Relaxed surfaces of Ca3Ni5 (P63/mmc)

Miller indices refer to the conventional cell with roughly a = 5.0 Å, c = 12.8 Å. A slab's termination, or an adsorbate's site, needn't be the most stable one. Unless it was free, the lattice is the bulk crystal's, which may come from another functional.

A (0001) slab (12 Ca and 20 Ni atoms, net moment 6 μB), relaxed in r2SCAN:
32
Lattice="4.9414 0 0 0 8.5588 0 0 0 27.7203" pbc="T T F"
Ca 2.471 2.556 8.177
Ca 0 5.534 8.205
Ni 2.471 7.21 8.895
Ca 0 0.202 9
Ni 0 2.974 9.001
Ni 2.471 0.151 10.753
Ni 1.206 2.207 10.85
Ni 3.736 2.207 10.85
Ni 0 4.396 10.828
Ni 1.203 6.634 10.753
Ni 3.738 6.634 10.753
Ca 2.471 4.451 11.775
Ca 0 0.095 12.287
Ni 2.471 1.557 12.748
Ni 0 5.835 12.701
Ca 0 2.988 13.776
Ca 2.471 7.267 13.944
Ni 2.471 1.556 15.019
Ni 0 5.836 14.973
Ca 2.471 4.374 15.434
Ca 0 0.171 15.945
Ni 2.471 0.117 16.892
Ni 1.265 6.486 16.87
Ni 3.676 6.486 16.87
Ni 1.267 2.355 16.968
Ni 3.674 2.355 16.968
Ni 0 4.43 16.968
Ca 2.471 4.481 18.72
Ni 2.471 7.253 18.719
Ni 0 2.931 18.825
Ca 2.471 1.255 19.516
Ca 0 6.836 19.543

A (0001) slab (6 Ca and 10 Ni atoms, net moment 2.8 μB), relaxed in r2SCAN with the first 5 atoms held:
16
Lattice="4.9414 0 0 -2.4707 4.2794 0 0 0 26.5488" pbc="T T F"
Ca 0 0 12.181
Ni 2.471 1.426 12.689
Ca 0 2.853 13.86
Ni 2.471 1.426 15.032
Ca 0 0 15.539
Ca 2.471 1.426 7.576
Ni 0 2.853 8.762
Ca 0 0 9.138
Ni -1.233 2.141 10.7
Ni 1.233 2.141 10.7
Ni 0 4.277 10.7
Ni 2.471 0.003 16.967
Ni 1.238 2.138 16.967
Ni 3.704 2.138 16.967
Ni 0 2.853 18.786
Ca 0 0 18.876

A (10-10) slab (18 Ca and 30 Ni atoms, net moment 9.5 μB), relaxed in r2SCAN:
48
Lattice="4.9414 0 0 0 12.7003 0 0 0 27.8581" pbc="T T F"
Ca 0 5.24 7.362
Ca 0 0.975 7.493
Ni 2.471 6.433 7.832
Ca 2.471 9.219 8.73
Ni 2.471 4.393 8.941
Ni 2.471 2.039 8.95
Ni 1.255 0.091 9.692
Ni 3.687 0.091 9.692
Ni 1.203 6.39 9.751
Ni 3.738 6.39 9.751
Ca 0 3.152 10.194
Ni 0 10.76 10.191
Ni 0 8.403 10.403
Ca 2.471 11.172 11.614
Ni 0 0.026 11.746
Ca 2.471 4.828 11.792
Ca 2.471 1.531 11.863
Ni 0 6.35 11.869
Ca 2.471 7.852 11.877
Ca 0 9.672 13.148
Ni 0 1.978 13.189
Ni 0 4.314 13.263
Ni 1.23 12.63 13.87
Ni 3.712 12.63 13.87
Ni 1.241 6.279 13.988
Ni 3.7 6.279 13.988
Ni 2.471 10.664 14.595
Ca 2.471 3.322 14.71
Ni 2.471 8.328 14.669
Ni 2.471 0 15.989
Ca 0 1.502 15.981
Ca 0 7.881 15.995
Ni 2.471 6.376 16.112
Ca 0 11.178 16.066
Ca 0 4.822 16.244
Ni 2.471 2.053 17.455
Ni 2.471 4.409 17.667
Ca 2.471 9.503 17.664
Ni 1.268 0.039 18.107
Ni 3.674 0.039 18.107
Ni 1.216 6.441 18.167
Ni 3.725 6.441 18.167
Ni 0 8.389 18.908
Ni 0 10.743 18.917
Ca 0 2.869 19.128
Ni 0 0.083 20.026
Ca 2.471 7.326 20.365
Ca 2.471 11.59 20.496

A (10-11) slab (18 Ca and 30 Ni atoms, net moment 9.2 μB), relaxed in r2SCAN with the first 20 atoms held:
48
Lattice="4.9414 0 0 2.4707 13.4019 0 0 0 26.8481" pbc="T T F"
Ca 2.471 0.731 11.227
Ni 1.235 3.968 11.565
Ni 3.706 3.968 11.565
Ni 4.941 10.669 11.565
Ca 4.941 7.205 11.903
Ca 2.471 12.087 12.043
Ni 2.471 5.639 12.881
Ca 4.941 1.867 13.115
Ni 2.471 3.285 13.593
Ni 2.471 7.859 13.629
Ni 3.706 9.986 13.593
Ni 6.177 9.986 13.593
Ni 4.941 12.112 13.557
Ca 4.941 4.703 14.071
Ni 2.471 0.931 14.305
Ca 4.941 7.885 15.143
Ca 2.471 12.767 15.283
Ni 1.235 2.602 15.621
Ni 3.706 2.602 15.621
Ni 2.471 9.303 15.621
Ca 4.941 12.894 7.58
Ni 1.228 5.699 7.731
Ni 3.714 5.699 7.731
Ca 2.471 8.783 7.75
Ni 2.471 11.823 7.774
Ca 2.471 3.163 8.727
Ni 4.941 7.196 8.992
Ni 4.941 0.126 9.446
Ni 4.941 4.698 9.572
Ni 4.941 9.365 9.577
Ni 3.721 11.398 9.628
Ni 6.162 11.398 9.628
Ca 2.471 6.061 10.08
Ni 4.941 2.348 10.238
Ca 2.471 9.23 11.069
Ca 2.471 5.886 16.132
Ca 4.941 10.768 16.097
Ni 4.941 4.184 16.995
Ca 2.471 0.485 17.319
Ni 4.941 1.767 17.46
Ni 3.733 8.524 17.547
Ni 6.15 8.524 17.547
Ni 2.471 10.551 17.692
Ni 4.941 6.425 17.751
Ni 2.471 12.814 18.09
Ca 2.471 3.507 18.405
Ca 4.941 10.535 19.338
Ca 2.471 7.212 19.481

A (10-14) slab (30 Ca and 50 Ni atoms, net moment 14.3 μB), relaxed in r2SCAN with the first 24 atoms held:
80
Lattice="4.9414 0 0 0 21.3145 0 0 0 27.6786" pbc="T T F"
Ca 0 20.915 11.76
Ni 2.471 1.444 11.851
Ni 0 17.926 12.519
Ni 2.471 3.784 12.61
Ni 2.471 14.441 12.61
Ni 0 10.956 12.701
Ni 2.471 6.123 13.369
Ca 0 7.967 13.46
Ca 0 4.675 13.811
Ca 0 15.333 13.811
Ni 1.235 2.065 13.885
Ni 3.706 2.065 13.885
Ni 1.235 12.723 13.885
Ni 3.706 12.723 13.885
Ca 2.471 10.113 13.958
Ca 2.471 20.77 13.958
Ca 2.471 17.478 14.31
Ni 0 19.322 14.401
Ni 2.471 14.489 15.069
Ni 0 0.347 15.16
Ni 0 11.004 15.16
Ni 2.471 7.519 15.251
Ni 0 2.686 15.919
Ca 2.471 4.53 16.01
Ni 2.471 19.659 7.337
Ca 0 11.369 7.477
Ni 0 18.747 7.617
Ca 0 0.57 7.981
Ni 2.471 10.811 8.141
Ca 2.471 6.698 8.289
Ni 2.471 13.038 8.513
Ca 0 14.956 8.521
Ca 2.471 17.204 8.496
Ni 1.2 9.126 9.031
Ni 3.741 9.126 9.031
Ni 0 5.009 9.339
Ni 1.205 19.821 9.257
Ni 3.737 19.821 9.257
Ca 2.471 3.421 9.355
Ni 2.471 0.329 9.925
Ni 0 7.23 10.051
Ni 0 17.896 10.077
Ni 2.471 14.522 10.174
Ca 2.471 11.329 10.808
Ni 0 9.543 10.964
Ca 2.471 7.996 11.247
Ca 0 2.788 11.301
Ni 1.238 5.489 11.308
Ni 3.703 5.489 11.308
Ca 0 13.393 11.293
Ni 1.204 16.137 11.267
Ni 3.738 16.137 11.267
Ca 2.471 18.621 11.359
Ca 2.471 1.333 16.427
Ca 0 6.778 16.443
Ni 1.256 9.287 16.463
Ni 3.685 9.287 16.463
Ca 2.471 12.039 16.469
Ca 0 17.446 16.505
Ni 1.231 19.95 16.459
Ni 3.71 19.95 16.459
Ni 2.471 15.853 16.875
Ca 0 14.144 17.058
Ni 0 10.905 17.565
Ni 2.471 7.556 17.652
Ni 2.471 18.206 17.707
Ni 0 3.898 17.811
Ca 0 0.778 18.359
Ni 2.471 20.468 18.409
Ni 1.234 5.709 18.631
Ni 3.707 5.709 18.631
Ni 1.207 16.403 18.74
Ni 3.734 16.403 18.74
Ca 2.471 10.438 19.246
Ni 0 12.357 19.208
Ca 0 8.236 19.311
Ca 0 18.881 19.427
Ca 2.471 3.522 19.59
Ca 2.471 14.157 19.804
Ni 2.471 7.175 19.95
